Relaxed structures: In0.75Ga0.25As/In0.1875Al0.8125As0.75Sb0.25 on AlAs0.25Sb0.75(001)

Each layer is strained to the substrate's lattice, and an alloy is one quasirandom cell.

Bulk In0.1875Al0.8125As0.75Sb0.25, strained in its (001) plane (13 Al, 12 As, 3 In and 4 Sb atoms), relaxed in r2SCAN+rVV10:
32
Lattice="8.5419 0 0 0 8.5419 0 0 0 11.3445" pbc="T T T"
Al 0.097 8.493 0.615
Al 4.171 8.505 0.638
Al 0.009 4.335 0.688
Al 4.262 4.32 0.706
As 2.122 4.382 2.006
As 6.421 4.4 2.031
As 2.12 8.424 2.018
Sb 6.418 8.442 2.054
In 2.056 2.138 3.402
Al 2.124 6.391 3.478
In 6.507 2.24 3.552
Al 6.415 6.312 3.608
As 0.04 6.382 4.911
As 4.229 6.381 4.894
As 0.073 2.144 5.113
Sb 4.222 2.141 5.097
Al 0.108 4.317 6.347
Al 0.093 8.484 6.328
Al 4.16 4.42 6.418
Al 4.175 8.377 6.395
Sb 6.42 4.293 7.839
As 2.116 4.403 7.777
As 2.117 8.412 7.774
Sb 6.419 8.518 7.838
In 2.137 2.152 9.198
Al 2.116 6.393 9.226
Al 6.403 2.135 9.397
Al 6.418 6.407 9.403
As 0.046 6.395 10.626
As 4.221 6.395 10.626
As 4.31 2.153 10.757
As 8.5 2.154 10.752

A superlattice of the two layers (19 Al, 42 As, 5 Ga, 24 In and 6 Sb atoms), relaxed in r2SCAN:
96
Lattice="8.5419 0 0 0 8.5419 0 0 0 34.7605" pbc="T T T"
In 0.036 4.322 0.741
In 4.272 8.38 0.717
In 0.006 8.47 0.683
Ga 4.24 4.4 0.768
As 6.304 4.328 2.14
As 2.243 4.339 2.213
As 2.142 8.482 2.235
As 6.408 8.493 2.215
In 2.205 2.141 3.676
In 6.338 2.155 3.653
In 2.182 6.406 3.836
In 6.367 6.39 3.768
As 8.536 2.144 5.097
As 8.518 6.404 5.246
As 4.279 2.133 5.311
As 4.306 6.415 5.408
Ga 4.292 0.036 6.701
In 8.512 0.051 6.688
Ga 4.289 4.241 6.682
In 8.516 4.226 6.678
As 2.234 4.263 8.039
As 2.241 0.01 8.07
As 6.301 4.172 8.129
As 6.29 0.11 8.161
In 2.19 2.153 9.582
Ga 6.332 2.159 9.571
In 2.201 6.391 9.575
In 6.346 6.397 9.572
As 8.43 2.136 10.904
As -0.001 6.418 11.01
As 4.368 2.226 11.082
As 4.279 6.318 11.186
In 8.518 0.04 12.502
Ga 4.307 4.24 12.529
In 8.507 4.243 12.479
In 4.29 0.035 12.564
As 2.226 4.228 13.875
As 2.119 0.045 14.031
As 6.317 4.249 13.975
As 6.419 0.029 14.079
In 2.163 6.354 15.424
In 2.149 2.197 15.544
In 6.382 6.384 15.509
In 6.392 2.166 15.6
As 0.028 6.369 16.964
As 4.244 6.391 17.04
As 0.023 2.182 17.114
As 4.246 2.168 17.148
Al 0.096 8.489 18.267
Al 4.169 8.514 18.343
Al 0.006 4.339 18.388
Al 4.266 4.319 18.43
As 2.116 4.396 19.706
As 6.428 4.394 19.735
As 2.106 8.415 19.696
Sb 6.431 8.449 19.729
In 2.057 2.136 21.076
In 6.517 2.234 21.244
Al 2.119 6.397 21.171
Al 6.421 6.317 21.286
As 0.038 6.387 22.595
As 4.234 6.385 22.57
As 0.081 2.146 22.796
Sb 4.223 2.141 22.774
Al 0.108 4.318 24.022
Al 0.093 8.488 24.002
Al 4.163 4.424 24.091
Al 4.177 8.377 24.067
As 2.116 4.402 25.444
As 2.119 8.411 25.433
Sb 6.422 4.291 25.514
Sb 6.42 8.519 25.504
In 2.137 2.145 26.853
Al 2.116 6.398 26.88
Al 6.406 2.129 27.064
Al 6.423 6.411 27.066
As 0.055 6.403 28.283
As 4.217 6.396 28.269
As 4.307 2.144 28.406
As 8.506 2.139 28.413
Al 0.104 8.485 29.641
Al 4.163 8.497 29.629
Al 0.018 4.331 29.663
Al 4.255 4.318 29.677
As 2.124 4.371 30.986
As 6.421 4.403 30.964
As 2.138 8.418 31.045
Sb 6.399 8.425 31.048
In 2.075 2.147 32.417
In 6.489 2.257 32.482
Al 2.143 6.357 32.48
Al 6.398 6.272 32.575
As 0.023 6.365 33.829
As 4.249 6.266 33.892
As 0.031 2.148 34.033
Sb 4.26 2.232 34.092
